Relaxed surfaces of RhBi (P63/mmc)

Miller indices refer to the conventional cell with roughly a = 4.1 Å, c = 5.7 Å. A slab's termination, or an adsorbate's site, needn't be the most stable one. Unless it was free, the lattice is the bulk crystal's, which may come from another functional.

A (10-11) slab (20 Bi and 20 Rh atoms), relaxed in r2SCAN:
40
Lattice="7.0316 0 0 -2.4256 7.8955 0 0 0 29.601" pbc="T T F"
Bi 3.247 3.151 8.208
Bi 2.003 7.262 8.242
Bi -1.295 5.907 8.697
Bi -0.124 2.377 8.885
Rh 1.142 4.783 8.899
Rh 2.182 0.688 8.963
Rh 4.194 7.786 9.627
Rh 4.512 1.735 10.172
Rh 3.523 5.064 10.22
Bi 1.023 4.588 11.524
Bi 2.359 0.73 11.59
Rh -1.276 6.152 11.568
Rh -0.102 1.986 11.717
Bi 3.233 7.402 12.02
Bi 4.711 3.601 12.099
Rh 2.202 2.898 13.3
Rh 0.955 6.68 13.344
Bi -1.445 6.049 14.434
Bi -0.131 2.119 14.536
Rh 4.483 3.492 14.841
Rh 3.271 7.531 14.76
Bi 3.279 1.008 15.065
Bi 2.167 4.973 15.167
Rh 0.946 0.229 16.301
Rh -0.233 4.343 16.257
Bi 3.043 7.422 17.502
Bi 4.521 3.621 17.581
Rh 3.25 1.142 17.884
Bi 0.789 2.398 18.011
Rh 1.998 4.871 18.033
Bi -0.301 6.435 18.077
Rh 5.668 1.392 19.429
Rh 4.231 5.959 19.381
Rh 3.56 3.237 19.974
Rh 0.966 2.439 20.638
Bi 3.272 0.751 20.716
Rh -0.419 6.24 20.702
Bi 2.018 5.116 20.904
Bi 5.751 3.761 21.359
Bi 4.507 7.872 21.393

A (10-11) slab (10 Bi and 10 Rh atoms), relaxed in r2SCAN with the first 8 atoms held:
20
Lattice="4.1299 0 0 2.0649 6.7215 0 0 0 28.3392" pbc="T T F"
Rh 4.13 1.012 12.025
Bi 2.065 5.26 13.286
Rh 4.13 3.421 13.539
Bi 2.065 1.582 13.791
Rh 4.13 5.831 15.053
Bi 4.13 3.357 16.315
Rh 2.065 1.518 16.567
Bi 2.065 6.401 16.819
Bi 4.13 2.176 7.164
Rh 2.065 0.394 7.694
Bi 2.065 5.353 7.703
Rh 2.065 2.904 8.91
Bi 2.065 0.443 10.305
Rh 2.065 5.303 10.495
Bi 4.13 3.46 10.684
Rh 2.065 3.95 18.048
Bi 2.065 1.493 19.336
Rh 2.065 6.342 19.481
Bi 4.13 4.577 19.937
Rh 4.13 2.095 20.827

A (10-10) slab (8 Bi and 8 Rh atoms), relaxed in r2SCAN:
16
Lattice="4.1299 0 0 0 5.691 0 0 0 27.5741" pbc="T T F"
Bi 0 4.268 7.344
Rh 2.065 2.889 8.592
Rh 2.065 5.647 8.592
Bi 0 1.423 9.534
Bi 2.065 4.268 10.875
Rh 0 0.019 12.001
Rh 0 2.826 12.001
Bi 2.065 1.423 13.211
Bi 0 4.268 14.363
Rh 2.065 2.865 15.573
Rh 2.065 5.672 15.573
Bi 0 1.423 16.699
Bi 2.065 4.268 18.04
Rh 0 0.044 18.982
Rh 0 2.802 18.982
Bi 2.065 1.423 20.231

A (21-31) slab (32 Bi and 32 Rh atoms), relaxed in r2SCAN:
64
Lattice="9.1408 0 0 -1.4887 13.9841 0 0 0 24.9817" pbc="T T F"
Bi 3.608 5.394 7.703
Bi 7.29 11.078 7.755
Bi 3.16 12.032 7.767
Bi 7.417 4.59 8.017
Rh 0.926 4.91 8.159
Rh 0.562 12.113 8.312
Bi 7.032 1.065 8.83
Rh 2.971 3.04 8.841
Rh 2.132 9.73 8.759
Bi 1.756 0.696 8.953
Bi 6.461 7.838 9.034
Bi 0.985 7.283 9.248
Rh 4.408 0.41 9.322
Rh 3.767 7.549 9.381
Rh 7.302 13.119 9.39
Rh 5.436 5.274 9.804
Rh 4.755 12.427 9.949
Rh 7.4 3.349 10.444
Rh 6.684 10.404 10.386
Bi 0.293 10.623 10.446
Bi 0.977 3.76 10.477
Bi 3.948 9.967 10.66
Bi 4.723 2.786 10.772
Rh -0.848 8.181 11.115
Rh -0.012 1.283 11.163
Rh 0.25 13.136 11.564
Rh 1.027 6.141 11.83
Bi 3.789 6.409 11.758
Bi 3.009 13.427 11.805
Bi 7.343 5.739 11.882
Bi 6.634 12.72 11.984
Rh 2.834 3.934 12.455
Rh 2.019 10.972 12.526
Bi 7.36 2.186 12.998
Bi 6.651 9.166 13.1
Bi 1.844 1.479 13.177
Bi 1.064 8.497 13.223
Rh 3.827 8.765 13.152
Rh 4.603 1.77 13.418
Rh 4.865 13.622 13.819
Rh 5.701 6.724 13.866
Bi 0.13 12.12 14.21
Bi 0.905 4.939 14.322
Bi 4.56 4.283 14.536
Bi 3.877 11.146 14.505
Rh 6.594 11.557 14.538
Rh 7.31 4.502 14.595
Rh 0.099 2.479 15.033
Rh -0.583 9.632 15.178
Rh 6.692 1.787 15.592
Rh 1.086 7.357 15.601
Rh 1.934 0.511 15.66
Bi 3.868 7.623 15.734
Bi 7.534 7.068 15.948
Bi 4.586 0.225 16.029
Rh 1.883 11.866 16.141
Rh 2.722 5.176 16.222
Bi 6.962 13.841 16.152
Rh 4.292 2.793 16.67
Rh 3.928 9.996 16.823
Bi 6.577 10.316 16.965
Bi 1.693 2.874 17.215
Bi 6.704 3.828 17.227
Bi 1.246 9.512 17.279

A (21-30) slab (16 Bi and 16 Rh atoms), relaxed in r2SCAN:
32
Lattice="5.691 0 0 0 10.9266 0 0 0 24.8239" pbc="T T F"
Bi 4.268 10.054 7.272
Bi 1.423 5.551 8.041
Rh 0.002 7.869 8.029
Rh 2.843 7.869 8.029
Bi 4.268 3.003 8.506
Rh 2.863 0.667 9.095
Rh 5.673 0.667 9.095
Bi 1.423 9.348 9.651
Bi 4.268 6.997 10.039
Rh 2.849 4.656 10.297
Rh 5.687 4.656 10.297
Bi 1.423 2.353 10.653
Bi 4.268 10.891 11.271
Rh 2.866 8.54 11.891
Rh 5.67 8.54 11.891
Bi 1.423 6.186 12.215
Bi 4.268 3.96 12.608
Rh 0.021 1.607 12.933
Rh 2.825 1.607 12.933
Bi 1.423 10.182 13.552
Bi 4.268 7.794 14.171
Rh 0.004 5.49 14.527
Rh 2.842 5.49 14.527
Bi 1.423 3.149 14.785
Bi 4.268 0.798 15.173
Rh 0.018 9.479 15.729
Rh 2.828 9.479 15.729
Bi 1.423 7.143 16.318
Rh 2.848 2.277 16.795
Rh 5.689 2.277 16.795
Bi 4.268 4.596 16.783
Bi 1.423 0.092 17.552
